Relaxed surfaces of YCoOs (Imma)

Miller indices refer to the conventional cell with roughly a = 5.1 Å, b = 5.3 Å, c = 7.4 Å. A slab's termination, or an adsorbate's site, needn't be the most stable one. Unless it was free, the lattice is the bulk crystal's, which may come from another functional.

A (001) slab (12 Co, 12 Os and 12 Y atoms), relaxed in r2SCAN:
36
Lattice="5.3661 0 0 0 10.2627 0 0 0 26.3431" pbc="T T F"
Co 2.723 10.254 7.932
Co 5.326 10.254 7.932
Y 1.343 2.595 8.368
Y 1.341 7.657 8.384
Os 4.026 1.406 9.452
Os 4.024 3.903 9.539
Os 4.024 8.852 9.474
Os 4.024 6.355 9.56
Y 1.342 -0.001 10.373
Y 1.341 5.125 10.462
Co 0.026 2.569 11.304
Co 2.658 2.569 11.303
Co 0.028 7.688 11.338
Co 2.654 7.688 11.338
Y 4.024 5.132 12.24
Y 4.025 10.259 12.174
Os 1.342 1.292 13.14
Os 1.342 3.849 13.172
Os 1.341 6.405 13.203
Os 1.342 8.98 13.172
Y 4.025 2.565 14.103
Y 4.024 7.7 14.169
Co 0.029 0.009 15.005
Co 2.655 0.009 15.005
Co 0.025 5.128 15.04
Co 2.657 5.128 15.039
Y 1.342 2.572 15.881
Y 1.341 7.698 15.97
Os 4.025 1.342 16.783
Os 4.025 3.794 16.804
Os 4.023 6.291 16.891
Os 4.025 9.108 16.87
Y 1.342 0.04 17.959
Y 1.34 5.102 17.975
Co 2.723 7.706 18.411
Co 5.326 7.706 18.411

A (001) slab with H2O added as an adsorbate (24 Co, 2 H, 1 O, 24 Os and 24 Y atoms, net moment 0.1 μB), relaxed in r2SCAN with the first 40 atoms held:
75
Lattice="-10.7321 0 0 -5.3661 -10.2627 0 0 0 26.3431" pbc="T T F"
Co -8.009 -0.009 6.682
Co -5.406 -0.009 6.682
Co -2.643 -0.009 6.682
Co -0.04 -0.009 6.682
Y -9.389 -7.668 7.118
Y -4.023 -7.668 7.118
Y -9.392 -2.605 7.134
Y -4.025 -2.605 7.134
Os -12.072 -8.856 8.202
Os -6.706 -8.856 8.202
Os -6.708 -1.411 8.224
Os -1.342 -1.411 8.224
Os -12.074 -6.36 8.289
Os -6.708 -6.36 8.289
Os -12.074 -3.908 8.31
Os -6.708 -3.908 8.31
Y -9.39 -0.001 9.123
Y -4.024 -0.001 9.123
Y -9.391 -5.138 9.212
Y -4.025 -5.138 9.212
Co -13.44 -7.694 10.053
Co -10.706 -7.694 10.054
Co -8.074 -7.694 10.053
Co -5.34 -7.694 10.054
Co -10.704 -2.575 10.088
Co -8.078 -2.575 10.088
Co -5.338 -2.575 10.088
Co -2.712 -2.575 10.088
Y -6.707 -0.003 10.924
Y -1.341 -0.003 10.924
Y -12.074 -5.131 10.99
Y -6.708 -5.131 10.99
Os -14.756 -8.971 11.89
Os -9.39 -8.971 11.89
Os -9.391 -6.414 11.922
Os -4.025 -6.414 11.922
Os -9.391 -1.283 11.922
Os -4.025 -1.283 11.922
Os -9.391 -3.857 11.953
Os -4.025 -3.857 11.953
Y -6.708 -7.697 12.849
Y -12.071 -7.693 12.856
Y -6.711 -2.563 12.92
Y -1.342 -2.563 12.92
Co -16.081 -10.255 13.755
Co -13.446 -10.251 13.753
Co -10.703 -10.262 13.751
Co -8.082 -10.255 13.754
Co -10.702 -5.131 13.795
Co -8.072 -5.128 13.793
Co -5.338 -5.137 13.787
Co -2.704 -5.14 13.797
Y -9.387 -7.685 14.632
Y -4.025 -7.696 14.623
Y -4.027 -2.578 14.717
Y -9.395 -2.543 14.729
Os -12.062 -8.925 15.524
Os -6.703 -8.925 15.525
Os -6.706 -6.471 15.55
Os -12.082 -6.47 15.573
Os -12.059 -3.971 15.64
Os -6.692 -3.972 15.643
Os -6.724 -1.161 15.615
Os -1.367 -1.163 15.624
Y -9.4 -10.23 16.692
Y -4.02 -5.165 16.736
Y -9.382 -5.149 16.722
Y -14.758 -10.197 16.798
Co -10.777 -2.557 17.168
Co -8.011 -2.55 17.165
Co -5.404 -2.561 17.165
Co -2.653 -2.567 17.166
H -13.191 -8.239 17.741
O -13.824 -8.665 18.405
H -13.249 -9.005 19.103

A (001) slab with NH3 added as an adsorbate (24 Co, 3 H, 1 N, 24 Os and 24 Y atoms), relaxed in r2SCAN with the first 40 atoms held:
76
Lattice="-10.7321 0 0 -5.3661 -10.2627 0 0 0 26.3431" pbc="T T F"
Co -8.009 -0.009 6.682
Co -5.406 -0.009 6.682
Co -2.643 -0.009 6.682
Co -0.04 -0.009 6.682
Y -9.389 -7.668 7.118
Y -4.023 -7.668 7.118
Y -9.392 -2.605 7.134
Y -4.025 -2.605 7.134
Os -12.072 -8.856 8.202
Os -6.706 -8.856 8.202
Os -6.708 -1.411 8.224
Os -1.342 -1.411 8.224
Os -12.074 -6.36 8.289
Os -6.708 -6.36 8.289
Os -12.074 -3.908 8.31
Os -6.708 -3.908 8.31
Y -9.39 -0.001 9.123
Y -4.024 -0.001 9.123
Y -9.391 -5.138 9.212
Y -4.025 -5.138 9.212
Co -13.44 -7.694 10.053
Co -10.706 -7.694 10.054
Co -8.074 -7.694 10.053
Co -5.34 -7.694 10.054
Co -10.704 -2.575 10.088
Co -8.078 -2.575 10.088
Co -5.338 -2.575 10.088
Co -2.712 -2.575 10.088
Y -6.707 -0.003 10.924
Y -1.341 -0.003 10.924
Y -12.074 -5.131 10.99
Y -6.708 -5.131 10.99
Os -14.756 -8.971 11.89
Os -9.39 -8.971 11.89
Os -9.391 -6.414 11.922
Os -4.025 -6.414 11.922
Os -9.391 -1.283 11.922
Os -4.025 -1.283 11.922
Os -9.391 -3.857 11.953
Os -4.025 -3.857 11.953
Y -12.075 -7.694 12.856
Y -6.707 -7.696 12.853
Y -6.705 -2.562 12.919
Y -1.342 -2.563 12.918
Co -16.069 -10.253 13.753
Co -13.445 -10.254 13.753
Co -10.708 -10.255 13.756
Co -8.068 -10.257 13.753
Co -10.708 -5.137 13.793
Co -8.074 -5.136 13.79
Co -5.34 -5.134 13.788
Co -2.71 -5.134 13.789
Y -9.391 -7.699 14.639
Y -4.026 -7.686 14.628
Y -9.388 -2.557 14.712
Y -4.024 -2.562 14.724
Os -12.081 -8.925 15.529
Os -6.714 -8.929 15.53
Os -12.071 -6.472 15.566
Os -6.708 -6.473 15.555
Os -12.084 -3.972 15.634
Os -6.7 -3.973 15.636
Os -6.717 -1.162 15.623
Os -1.322 -1.168 15.62
Y -14.766 -10.214 16.697
Y -4.024 -5.168 16.722
Y -9.386 -5.134 16.701
Y -9.397 -10.233 16.783
Co -10.767 -2.558 17.168
Co -8.01 -2.55 17.166
Co -5.408 -2.576 17.162
Co -2.64 -2.575 17.164
H -10.926 -8.582 18.461
N -10.24 -9.217 18.879
H -10.759 -9.891 19.435
H -9.651 -8.68 19.507
